Relaxed structures from a DFT study of interstitial H near the interface of Al2O3 on Al0.25Ga0.75N(0001)

They can include metastable forms and reference structures, such as a clean host or a free molecule. Learned potentials proposed many of the starting structures, and made any amorphous part.

A periodic cell (Al71Ga56H5N75O79, charge +1), relaxed in r2SCAN:
286
Lattice="11.4785 0 0 -0.4415 11.47 0 -0.3357 -0.4538 23.5157" pbc="T T T"
N 3.49 0.884 0.018
N 5.574 3.178 0.035
N 2.525 3.999 0.126
N 10.945 4.794 0.12
N 7.839 5.495 0.062
N 0.799 10.089 0.062
N 0.353 1.681 0.198
N 8.719 2.399 0.152
N 4.708 6.291 0.203
N 6.916 8.591 0.183
N 6.533 0.163 0.316
N 1.731 7.079 0.279
N 10.036 7.842 0.327
N 3.945 9.325 0.254
N 9.111 10.92 0.331
Al 5.173 1.457 0.73
Ga 2.177 2.177 0.727
Ga 7.345 3.72 0.69
Ga 10.471 3.003 0.753
Ga 4.319 4.463 0.77
Ga 1.216 5.253 0.811
Ga 9.565 5.999 0.814
Ga 6.536 6.762 0.784
Al 3.481 7.571 0.849
Ga 2.562 10.621 0.764
Ga 10.953 11.338 0.809
Al 8.28 0.719 0.883
Ga 0.351 8.351 0.854
Ga 8.663 9.091 0.903
Al 5.662 9.836 0.862
N 5.167 1.391 2.673
N 2.148 2.166 2.701
N 10.51 2.967 2.706
N 7.392 3.725 2.688
N 4.311 4.488 2.728
N 6.518 6.797 2.738
N 3.393 7.557 2.736
N 5.656 9.89 2.748
N 2.548 10.665 2.723
N 8.235 0.681 2.761
N 1.234 5.302 2.762
N 9.606 6.011 2.766
N 0.388 8.304 2.795
N 8.719 9.088 2.818
N 10.944 11.369 2.751
Al 6.498 0.181 3.341
Al 3.439 0.93 3.335
Ga 5.634 3.191 3.321
Ga 2.543 3.973 3.343
Ga 3.865 9.362 3.349
Ga 0.36 1.696 3.353
Ga 8.73 2.473 3.354
Ga 10.944 4.744 3.38
Ga 7.827 5.5 3.359
Ga 4.747 6.281 3.353
Al 1.677 7.043 3.377
Ga 10.064 7.804 3.383
Ga 6.947 8.577 3.407
Ga 0.804 10.113 3.396
Ga 9.159 10.889 3.392
N 6.519 0.174 5.243
N 3.403 0.892 5.254
N 0.31 1.719 5.314
N 8.782 2.473 5.315
N 5.643 3.21 5.282
N 2.541 3.974 5.298
N 10.925 4.703 5.342
N 7.809 5.541 5.315
N 4.793 6.312 5.313
N 1.663 7.033 5.276
N 10.032 7.835 5.337
N 3.838 9.384 5.302
N 0.824 10.123 5.344
N 9.169 10.835 5.347
N 6.987 8.559 5.36
Ga 8.283 0.678 5.922
Ga 5.173 1.425 5.898
Ga 2.096 2.187 5.939
Al 10.503 2.956 5.945
Ga 7.414 3.73 5.914
Ga 4.318 4.503 5.887
Ga 1.22 5.252 5.945
Ga 9.604 6.022 5.919
Al 6.529 6.803 5.908
Ga 3.427 7.578 5.913
Ga 0.344 8.324 5.934
Al 8.732 9.083 5.93
Ga 5.632 9.864 5.915
Al 2.549 10.629 5.922
Ga 11.387 -0.085 5.956
N 4.271 4.492 7.834
N 6.537 6.804 7.8
N 8.753 9.094 7.831
N 2.569 10.603 7.826
N -0.057 -0.054 7.919
N 8.287 0.704 7.886
N 5.16 1.438 7.852
N 2.059 2.223 7.922
N 10.5 2.904 7.861
N 7.441 3.696 7.872
N 1.251 5.224 7.927
N 9.62 6.008 7.868
N 3.434 7.62 7.872
N 0.348 8.313 7.888
N 5.588 9.87 7.87
Ga 5.63 3.227 8.426
Ga 4.761 6.297 8.405
Ga 6.964 8.612 8.44
Ga 6.505 0.189 8.496
Ga 3.395 0.917 8.504
Al 0.332 1.687 8.534
Al 8.752 2.446 8.46
Al 2.571 3.966 8.468
Ga 10.911 4.717 8.504
Ga 7.842 5.519 8.462
Ga 1.679 7.049 8.499
Ga 10.058 7.79 8.502
Al 3.857 9.376 8.468
Ga 0.81 10.093 8.529
Ga 9.195 10.883 8.493
N 8.781 2.465 10.349
N 4.774 6.277 10.332
N 5.606 3.257 10.368
N 2.651 3.977 10.383
N 7.815 5.53 10.42
N 6.942 8.686 10.387
N 3.859 9.411 10.373
N 9.217 10.883 10.445
N 6.465 0.2 10.467
N 3.366 0.883 10.483
N 0.304 1.683 10.489
N 10.885 4.697 10.49
N 1.696 7.029 10.484
N 10.062 7.757 10.457
N 0.854 10.044 10.501
Ga 7.405 3.707 10.904
Al 4.385 4.55 10.945
Ga 1.242 5.201 10.891
Ga 5.121 1.503 11.021
Al 10.462 2.929 11.042
Ga 6.511 6.856 10.955
Ga 3.497 7.595 10.957
Ga 8.753 9.109 10.993
Al 5.601 9.904 10.976
Ga 8.285 0.683 11.06
Ga 2.084 2.226 11.053
Ga 0.341 8.258 11.13
Al 2.555 10.595 11.115
Ga -0.055 -0.177 11.166
Ga 9.543 6.005 11.166
H 8.321 0.7 12.596
O 7.324 3.363 12.746
O 4.724 4.737 12.715
O 1.227 5.017 12.741
O 5.354 9.875 12.727
O 6.616 7.309 12.753
O 3.88 7.446 12.781
O 9.07 8.978 12.828
O 4.724 2.001 12.855
O 10.412 2.988 12.875
O 2.611 10.763 12.922
O 1.865 2.429 12.98
O 9.006 6.108 13.013
O -0.227 10.749 12.979
O 0.224 7.893 13.05
Al 5.679 3.354 13.599
Al 8.191 7.651 13.559
Al 5.342 8.277 13.647
Al 8.76 2.851 13.726
Al 0.525 3.574 13.666
Al 3.85 5.945 13.718
Al 0.81 6.394 13.792
Al 4.18 10.679 13.839
Al 10.603 9.236 13.916
Al 3.306 2.174 13.983
Al 1.154 11.182 14.184
O 8.68 1.294 14.624
O -0.375 5.333 14.58
H 5.951 6.025 14.662
O 2.38 6.221 14.684
O 5.54 0.352 14.823
O 4.103 3.585 14.82
Al 9.333 5.697 14.796
O 5.141 6.556 14.842
O 6.963 8.531 14.8
O 4.279 9.208 14.866
O 3.088 0.709 15.005
O 0.443 0.83 15.043
O 8.961 3.967 15.034
O 9.581 7.59 15
O 6.633 2.903 15.085
O 0.767 9.677 15.118
O 9.504 10.216 15.094
Al 10.176 0.475 15.242
Al 7.034 1.076 15.43
O 0.873 3.372 15.403
O 7.438 5.865 15.541
Al 8.053 9.573 15.83
Al 7.465 4.107 16.197
Al 6.677 7.348 16.192
Al -0.125 4.735 16.326
Al 4.503 0.76 16.355
O 7.277 11.009 16.404
Al 2.301 6.371 16.459
Al 0.562 1.936 16.555
Al 4.318 3.879 16.578
Al 4.027 9.03 16.576
O 2.506 8.115 16.743
O 10.315 1.288 16.773
O 9.703 5.676 16.784
Al 0.997 9.161 16.777
O 0.665 6.19 16.858
Al 9.725 7.461 16.922
O 6.148 1.331 17.031
O 8.055 8.216 17.014
O 3.811 2.278 17.122
O 5.906 4.413 17.23
O 5.307 7.907 17.21
O 3.232 5.129 17.281
O 10.816 8.817 17.294
O 3.95 10.661 17.283
O -0.209 3.414 17.545
O 8.477 3.689 17.66
Al 7.163 0.29 17.933
O 1.512 1.327 17.988
Al 9.609 2.379 17.952
O 1.573 9.827 18.369
O 8.486 1.105 18.649
Al 9.072 5.235 18.555
Al 3.271 2.241 18.812
O 9.741 7.107 18.828
Al 5.054 7.573 18.969
Al 10.281 9.231 18.978
Al 1.522 -0.068 19.111
Al 5.879 4.536 19.062
O 5.895 10.702 19.079
O 2.098 3.594 19.201
O 3.738 8.733 19.23
O 8.678 10.025 19.206
Al 4.079 10.576 19.223
O -0.633 10.937 19.188
Al 0.272 3.368 19.339
Al 2.915 5.219 19.258
O 4.636 5.909 19.293
O 1.682 6.566 19.337
O 3.4 0.532 19.462
O 10.553 2.066 19.479
O 4.779 3.183 19.528
O 10.64 4.846 19.476
Al 1.938 8.373 19.52
Al 9.842 0.397 19.574
O 7.521 5.127 19.559
Al -0.185 6.572 19.691
Al 7.106 9.61 19.729
O 6.503 8.011 19.782
O 0.114 8.429 19.943
O 1.582 -0.342 21.022
O 6.706 1.991 21.212
O 0.539 3.533 21.216
O 3.031 5.04 21.174
O 3.975 10.524 21.183
O 9.283 0.525 21.294
O 2.046 8.586 21.336
O 3.392 2.203 21.428
Al 5.218 2.845 21.428
O 5.784 4.677 21.406
O 10.807 6.284 21.45
O 8.926 3.767 21.465
Al 7.583 5.045 21.516
O 7.225 9.673 21.495
Al 3.177 0.377 21.561
O 8.013 6.842 21.594
O 4.816 7.556 21.572
O 10.014 9.195 21.613
Al 0.47 9.519 21.633
Al 10.583 4.462 21.728
Al 8.322 2.037 21.773
Al 2.228 3.554 21.764
Al 6.62 7.989 21.759
Al 4.459 5.808 21.857
Al 3.663 8.919 21.911
Al 9.623 7.457 22.018
Al 8.74 10.393 22.031
H 0.011 1.204 22.692
H 6.227 -0.308 22.806
H 1.36 6.645 22.774

A periodic cell (Al71Ga56H5N75O79, charge +1), relaxed in r2SCAN:
286
Lattice="11.4785 0 0 -0.4415 11.47 0 -0.3357 -0.4538 23.5157" pbc="T T T"
N 3.489 0.889 0.024
N 5.578 3.179 0.046
N 2.525 4 0.132
N 10.948 4.797 0.116
N 7.84 5.496 0.068
N 0.798 10.097 0.063
N 0.354 1.684 0.203
N 8.719 2.399 0.153
N 4.709 6.292 0.203
N 6.917 8.593 0.187
N 6.533 0.165 0.32
N 1.733 7.083 0.278
N 10.041 7.844 0.321
N 3.943 9.333 0.254
N 9.112 10.922 0.333
Al 5.174 1.46 0.733
Ga 2.179 2.179 0.733
Ga 10.473 3.007 0.75
Ga 7.347 3.72 0.691
Ga 4.322 4.465 0.769
Ga 1.218 5.256 0.809
Ga 9.569 6.002 0.808
Ga 6.537 6.763 0.782
Al 3.485 7.575 0.845
Ga 0.353 8.355 0.849
Ga 2.562 10.626 0.765
Ga 10.953 11.341 0.81
Al 8.281 0.72 0.884
Ga 8.665 9.09 0.899
Al 5.662 9.837 0.861
N 5.172 1.39 2.681
N 2.155 2.166 2.709
N 10.517 2.966 2.707
N 7.4 3.723 2.695
N 4.317 4.488 2.733
N 6.523 6.796 2.742
N 3.399 7.558 2.736
N 2.553 10.667 2.728
N 8.24 0.68 2.765
N 1.241 5.302 2.763
N 9.613 6.011 2.765
N 0.395 8.305 2.794
N 8.725 9.087 2.819
N 5.66 9.89 2.751
N 10.949 11.369 2.756
Al 6.503 0.18 3.344
Al 3.445 0.929 3.342
Ga 5.64 3.19 3.322
Ga 2.55 3.973 3.345
Ga 3.87 9.362 3.349
Ga 0.367 1.696 3.355
Ga 8.738 2.471 3.354
Ga 10.952 4.743 3.377
Ga 7.834 5.5 3.357
Ga 4.753 6.281 3.353
Al 1.683 7.043 3.374
Ga 10.071 7.804 3.379
Ga 6.952 8.578 3.406
Ga 0.81 10.112 3.398
Ga 9.164 10.888 3.392
N 6.527 0.169 5.25
N 3.414 0.889 5.266
N 0.324 1.716 5.319
N 8.795 2.466 5.319
N 5.653 3.205 5.289
N 2.553 3.97 5.305
N 10.938 4.698 5.343
N 7.821 5.538 5.318
N 4.803 6.308 5.319
N 1.671 7.03 5.277
N 10.043 7.832 5.335
N 3.847 9.382 5.307
N 0.835 10.12 5.349
N 6.995 8.557 5.365
N 9.179 10.832 5.35
Ga 8.291 0.67 5.925
Ga 5.184 1.419 5.905
Ga 2.109 2.185 5.946
Al 10.517 2.951 5.945
Ga 7.428 3.723 5.907
Ga 4.329 4.499 5.889
Ga 1.232 5.249 5.948
Ga 9.62 6.019 5.913
Al 6.54 6.8 5.906
Ga 3.434 7.577 5.911
Ga 0.355 8.321 5.935
Al 8.744 9.079 5.926
Ga 5.638 9.861 5.921
Al 2.56 10.625 5.932
Ga -0.08 -0.089 5.957
N 4.291 4.484 7.845
N 6.552 6.798 7.803
N 8.768 9.086 7.828
N 2.584 10.598 7.841
N -0.044 -0.06 7.921
N 8.294 0.69 7.895
N 5.177 1.43 7.868
N 2.079 2.221 7.938
N 10.519 2.896 7.862
N 7.462 3.684 7.869
N 1.272 5.217 7.935
N 9.643 6.001 7.863
N 3.441 7.616 7.87
N 0.362 8.308 7.889
N 5.593 9.864 7.885
Ga 5.656 3.219 8.421
Ga 7.867 5.506 8.443
Ga 4.766 6.3 8.391
Ga 6.98 8.614 8.427
Ga 6.515 0.179 8.52
Ga 3.411 0.911 8.519
Al 0.349 1.678 8.537
Al 8.774 2.431 8.453
Al 2.59 3.963 8.48
Ga 10.932 4.71 8.506
Ga 1.691 7.046 8.508
Ga 10.075 7.783 8.501
Al 3.862 9.36 8.489
Ga 0.821 10.087 8.536
Ga 9.211 10.872 8.493
N 8.812 2.443 10.341
N 4.791 6.281 10.322
N 5.647 3.253 10.375
N 2.691 3.984 10.415
N 7.844 5.516 10.4
N 6.959 8.688 10.383
N 3.856 9.378 10.4
N 9.23 10.865 10.443
N 6.468 0.184 10.512
N 3.387 0.883 10.508
N 0.327 1.669 10.49
N 10.91 4.685 10.492
N 1.703 7.024 10.486
N 10.079 7.747 10.454
N 0.867 10.04 10.507
Ga 7.458 3.691 10.891
Al 4.436 4.558 10.896
Ga 1.26 5.205 10.914
Ga 6.548 6.872 10.863
Ga 5.132 1.514 11.042
Al 10.492 2.916 11.037
Ga 3.492 7.555 11.027
Ga 8.771 9.093 10.996
Al 5.599 9.87 11.001
Ga 8.308 0.665 11.068
Ga 2.097 2.225 11.069
Ga 0.352 8.255 11.142
Al 2.562 10.587 11.131
Ga -0.048 -0.193 11.178
Ga 9.568 5.995 11.169
H 8.392 0.682 12.601
O 7.411 3.307 12.741
O 5.094 4.91 12.737
H 5.751 5.718 12.738
O 6.516 7.092 12.726
O 5.326 9.735 12.736
O 1.237 5.037 12.759
O 3.803 7.258 12.844
O 8.996 8.898 12.822
O 4.691 2.202 12.86
O 10.445 2.975 12.865
O 2.612 10.778 12.938
O 1.854 2.475 12.974
O 9.005 6.055 12.999
O -0.259 10.703 12.98
O 0.206 7.887 13.051
Al 5.82 3.381 13.597
Al 8.112 7.554 13.553
Al 8.837 2.805 13.727
Al 0.516 3.608 13.685
Al 5.236 8.129 13.729
Al 0.804 6.405 13.814
Al 4.194 10.614 13.818
Al 10.528 9.172 13.931
Al 3.275 2.302 14.01
Al 3.855 5.843 14.021
Al 1.121 11.187 14.184
O 8.651 1.267 14.633
O -0.375 5.316 14.593
O 5.505 0.369 14.745
O 4.007 3.905 14.744
O 6.921 8.466 14.714
Al 9.318 5.666 14.807
O 2.289 6.222 14.789
O 4.207 9.216 14.879
O 0.387 0.824 15.015
O 3.045 0.837 15.012
O 8.996 3.904 15.046
O 5.062 6.676 14.971
O 9.599 7.574 14.977
O 6.57 2.91 15.123
O 0.759 9.701 15.14
O 9.435 10.168 15.089
Al 10.134 0.418 15.265
Al 7.003 1.038 15.416
O 0.888 3.363 15.409
O 7.497 5.817 15.449
Al 7.963 9.486 15.801
Al 6.489 7.179 16.039
Al 7.478 4.125 16.183
Al 4.464 0.774 16.316
Al -0.144 4.724 16.347
O 7.222 10.957 16.37
Al 0.54 1.921 16.531
Al 4.33 3.99 16.562
Al 2.241 6.393 16.55
Al 3.991 9.018 16.589
O 10.3 1.248 16.783
O 9.686 5.661 16.782
O 2.451 8.13 16.798
Al 0.961 9.19 16.797
Al 9.649 7.455 16.913
O 7.959 8.119 16.948
O 6.117 1.294 17.004
O 3.832 2.363 17.042
O 0.628 6.137 16.984
O 5.919 4.499 17.222
O 5.285 7.934 17.226
O 3.233 5.172 17.329
O 10.777 8.805 17.288
O 3.909 10.677 17.261
O -0.241 3.383 17.533
O 8.454 3.681 17.663
Al 7.141 0.255 17.905
O 1.527 1.33 17.949
Al 9.587 2.367 17.94
O 1.551 9.85 18.385
O 8.46 1.085 18.623
Al 9.058 5.235 18.555
Al 3.26 2.263 18.741
O 9.711 7.096 18.826
Al 5.051 7.591 18.959
Al 10.267 9.23 18.971
Al 1.509 -0.046 19.111
Al 5.875 4.562 19.066
O 5.874 10.693 19.071
O 2.085 3.594 19.188
O 3.726 8.75 19.244
O 8.661 10.016 19.193
Al 4.055 10.592 19.206
O -0.647 10.942 19.185
Al 0.256 3.361 19.33
Al 2.916 5.22 19.279
O 4.637 5.929 19.332
O 3.395 0.568 19.441
O 1.693 6.572 19.366
O 10.53 2.059 19.474
O 4.766 3.203 19.501
O 10.631 4.835 19.472
Al 1.929 8.382 19.521
Al 9.817 0.391 19.561
O 7.519 5.123 19.573
Al -0.189 6.567 19.659
Al 7.089 9.609 19.729
O 6.489 8.011 19.806
O 0.1 8.424 19.927
O 1.573 -0.315 21.021
O 6.7 1.997 21.21
O 0.535 3.522 21.212
O 3.027 5.032 21.184
O 3.96 10.545 21.178
O 9.268 0.524 21.286
O 2.03 8.609 21.338
O 3.404 2.212 21.445
Al 5.211 2.851 21.415
O 5.78 4.674 21.413
O 10.805 6.283 21.435
O 8.924 3.766 21.471
Al 7.581 5.045 21.516
O 7.22 9.68 21.497
Al 3.174 0.394 21.563
O 8.01 6.843 21.603
O 4.805 7.567 21.593
O 10.014 9.202 21.612
Al 0.461 9.537 21.63
Al 10.583 4.463 21.716
Al 8.317 2.038 21.771
Al 2.224 3.548 21.768
Al 4.457 5.815 21.849
Al 6.614 7.992 21.758
Al 3.654 8.935 21.904
Al 9.625 7.457 22.007
Al 8.735 10.395 22.031
H 0.018 1.206 22.697
H 6.227 -0.304 22.81
H 1.362 6.647 22.773

A periodic cell (Al71Ga56H5N75O79, net moment 1 μB), relaxed in r2SCAN:
286
Lattice="11.4785 0 0 -0.4415 11.47 0 -0.3357 -0.4538 23.5157" pbc="T T T"
N 3.49 0.887 0.014
N 5.576 3.179 0.035
N 8.72 2.399 0.148
N 2.527 4.001 0.12
N 10.947 4.796 0.111
N 7.842 5.495 0.063
N 0.799 10.092 0.06
N 0.354 1.684 0.194
N 4.709 6.29 0.202
N 6.918 8.593 0.183
N 6.534 0.164 0.312
N 1.733 7.082 0.274
N 10.039 7.844 0.323
N 3.946 9.328 0.252
N 9.111 10.922 0.329
Al 5.172 1.459 0.724
Ga 2.179 2.179 0.721
Ga 10.472 3.007 0.746
Ga 7.347 3.72 0.685
Ga 4.32 4.464 0.765
Ga 1.217 5.255 0.802
Ga 9.568 6 0.808
Ga 6.537 6.763 0.779
Al 3.484 7.574 0.843
Ga 0.352 8.353 0.849
Ga 2.563 10.624 0.757
Ga 10.954 11.34 0.804
Al 8.28 0.72 0.878
Ga 8.664 9.092 0.898
Al 5.662 9.837 0.857
N 5.167 1.394 2.668
N 2.149 2.17 2.696
N 10.511 2.971 2.7
N 7.394 3.727 2.684
N 4.311 4.491 2.724
N 6.518 6.8 2.733
N 3.393 7.561 2.73
N 5.656 9.894 2.743
N 2.548 10.67 2.718
N 10.944 11.373 2.747
N 8.236 0.684 2.756
N 1.235 5.305 2.755
N 9.607 6.015 2.761
N 0.389 8.308 2.79
N 8.72 9.092 2.814
Al 6.498 0.185 3.337
Al 3.439 0.933 3.332
Ga 0.361 1.7 3.35
Ga 5.634 3.194 3.317
Ga 2.543 3.977 3.339
Ga 4.748 6.285 3.349
Ga 3.865 9.366 3.344
Ga 8.73 2.477 3.35
Ga 10.945 4.747 3.376
Ga 7.827 5.503 3.355
Al 1.678 7.046 3.372
Ga 10.065 7.808 3.379
Ga 6.947 8.581 3.403
Ga 0.805 10.117 3.393
Ga 9.159 10.893 3.389
N 6.518 0.181 5.237
N 3.403 0.898 5.249
N 0.31 1.724 5.308
N 8.782 2.478 5.309
N 5.643 3.216 5.275
N 2.54 3.978 5.293
N 10.924 4.707 5.336
N 7.808 5.546 5.309
N 4.793 6.317 5.306
N 1.662 7.038 5.269
N 10.032 7.84 5.331
N 3.837 9.39 5.296
N 0.824 10.129 5.34
N 9.169 10.84 5.342
N 6.986 8.564 5.353
Ga 8.282 0.682 5.921
Ga 5.174 1.432 5.898
Ga 2.096 2.192 5.939
Al 10.503 2.959 5.943
Ga 7.413 3.735 5.914
Ga 4.317 4.508 5.885
Ga 1.219 5.257 5.944
Ga 9.603 6.027 5.917
Al 6.528 6.808 5.905
Ga 3.426 7.583 5.911
Ga 0.345 8.329 5.933
Al 8.732 9.088 5.927
Ga 5.631 9.871 5.912
Al 2.55 10.635 5.922
Ga 11.387 -0.08 5.956
N 5.162 1.449 7.848
N 4.269 4.499 7.826
N 6.534 6.811 7.793
N 8.753 9.101 7.824
N 2.569 10.612 7.823
N -0.057 -0.048 7.915
N 8.286 0.709 7.88
N 2.059 2.228 7.917
N 10.5 2.906 7.854
N 7.44 3.702 7.867
N 1.249 5.23 7.919
N 9.617 6.015 7.86
N 3.431 7.628 7.863
N 0.348 8.319 7.883
N 5.586 9.88 7.861
Ga 5.628 3.24 8.436
Ga 4.758 6.304 8.407
Ga 6.962 8.622 8.439
Ga 6.503 0.198 8.502
Ga 3.401 0.927 8.511
Al 0.332 1.692 8.538
Al 8.751 2.45 8.46
Al 2.569 3.972 8.467
Ga 10.906 4.722 8.501
Ga 7.839 5.526 8.465
Ga 1.679 7.055 8.501
Ga 10.057 7.796 8.502
Al 3.857 9.382 8.467
Ga 0.809 10.099 8.531
Ga 9.195 10.888 8.495
N 8.782 2.467 10.343
N 4.767 6.287 10.325
N 5.603 3.282 10.37
N 2.643 3.981 10.372
N 7.811 5.54 10.415
N 6.938 8.702 10.376
N 3.857 9.42 10.364
N 9.218 10.888 10.441
N 6.463 0.213 10.464
N 3.379 0.898 10.484
N 0.307 1.686 10.491
N 10.874 4.699 10.475
N 1.693 7.032 10.478
N 10.062 7.763 10.45
N 0.853 10.05 10.498
Ga 7.407 3.715 10.914
Ga 1.233 5.202 10.884
Ga 5.136 1.53 11.047
Al 10.46 2.932 11.045
Al 4.367 4.567 10.967
Ga 6.501 6.868 10.957
Ga 3.496 7.603 10.969
Ga 8.75 9.113 10.994
Al 5.596 9.916 10.989
Ga 8.283 0.688 11.064
Ga 2.09 2.233 11.06
Ga 0.341 8.261 11.136
Al 2.558 10.606 11.107
Ga -0.057 -0.178 11.179
Ga 9.539 6.012 11.166
H 8.319 0.677 12.597
O 7.36 3.345 12.739
O 4.65 4.763 12.721
O 1.162 4.991 12.716
O 6.597 7.345 12.729
O 5.335 9.914 12.73
O 3.867 7.494 12.775
O 9.075 8.972 12.819
O 4.781 2.049 12.863
O 10.421 2.971 12.873
O 2.593 10.787 12.902
O 1.896 2.425 12.987
O 9.002 6.116 13.003
O 0.235 7.881 13.043
O -0.238 10.739 12.988
Al 8.162 7.661 13.549
Al 0.535 3.55 13.659
Al 5.729 3.464 13.66
Al 5.314 8.304 13.691
Al 8.767 2.832 13.751
Al 3.977 6.043 13.795
Al 0.84 6.377 13.775
Al 4.166 10.746 13.836
Al 10.589 9.204 13.935
Al 3.36 2.18 13.975
Al 1.16 11.165 14.178
H 6.464 5.125 14.359
O 8.721 1.26 14.62
O -0.356 5.367 14.602
O 2.4 6.179 14.658
O 5.568 0.375 14.83
Al 9.352 5.706 14.778
O 6.969 8.571 14.754
O 4.161 3.548 14.854
O 5.089 6.802 14.92
O 4.231 9.309 14.864
O 3.128 0.694 14.98
O 9.022 3.961 15.042
O 9.586 7.596 14.986
O 0.464 0.806 15.061
O 6.729 2.848 15.1
O 0.763 9.657 15.116
O 9.497 10.186 15.12
Al 10.194 0.439 15.257
Al 7.068 1.057 15.441
O 0.86 3.359 15.399
O 7.505 5.852 15.533
Al 8.022 9.54 15.843
Al 6.497 7.267 16.02
Al 7.503 4.097 16.187
Al -0.115 4.738 16.328
Al 4.529 0.754 16.356
Al 2.345 6.352 16.429
O 7.291 11.003 16.425
Al 0.567 1.931 16.554
Al 4.35 3.866 16.59
Al 4.019 9.035 16.554
O 2.508 8.101 16.739
O 10.327 1.272 16.784
O 9.731 5.687 16.807
Al 0.99 9.124 16.771
O 0.731 6.136 16.898
Al 9.65 7.468 16.91
O 7.982 8.159 16.979
O 6.157 1.323 17.051
O 3.821 2.267 17.131
O 5.938 4.41 17.227
O 5.303 7.96 17.229
O 3.269 5.12 17.291
O 10.805 8.781 17.292
O 3.947 10.662 17.302
O -0.203 3.408 17.549
O 8.498 3.69 17.667
Al 7.171 0.284 17.945
O 1.52 1.325 17.995
Al 9.623 2.376 17.953
O 1.566 9.81 18.363
Al 9.078 5.242 18.555
O 8.494 1.107 18.659
Al 3.267 2.232 18.809
O 9.726 7.114 18.854
Al 5.062 7.583 18.95
Al 10.278 9.209 18.971
Al 1.522 -0.082 19.103
Al 5.89 4.542 19.051
O 5.902 10.7 19.095
O 2.106 3.593 19.207
Al 2.925 5.221 19.244
O 8.68 10.015 19.202
Al 4.085 10.572 19.217
O -0.631 10.922 19.181
Al 0.28 3.365 19.335
O 4.649 5.917 19.301
O 3.739 8.732 19.27
O 1.689 6.563 19.362
O 3.399 0.527 19.475
O 10.567 2.058 19.485
O 4.786 3.189 19.528
O 10.642 4.841 19.49
Al 1.942 8.367 19.524
Al 9.851 0.39 19.569
O 7.528 5.12 19.569
Al -0.181 6.572 19.686
Al 7.109 9.595 19.722
O 6.496 8.003 19.804
O 0.116 8.427 19.947
O 1.579 -0.343 21.021
O 6.707 1.988 21.215
O 0.544 3.528 21.217
O 3.04 5.038 21.173
O 3.982 10.53 21.194
O 9.29 0.523 21.292
O 2.042 8.588 21.346
O 3.399 2.204 21.428
Al 5.22 2.849 21.415
O 5.789 4.675 21.417
Al 3.179 0.377 21.549
O 8.928 3.763 21.467
Al 7.586 5.043 21.511
O 10.814 6.286 21.453
O 7.231 9.67 21.494
O 8.015 6.839 21.601
O 4.817 7.555 21.593
O 10.017 9.194 21.617
Al 0.468 9.518 21.628
Al 10.587 4.463 21.711
Al 8.326 2.034 21.767
Al 2.234 3.555 21.755
Al 6.62 7.987 21.755
Al 4.464 5.809 21.851
Al 3.665 8.92 21.902
Al 9.625 7.456 22.012
Al 8.742 10.391 22.027
H 0.013 1.206 22.688
H 6.225 -0.307 22.802
H 1.361 6.65 22.769
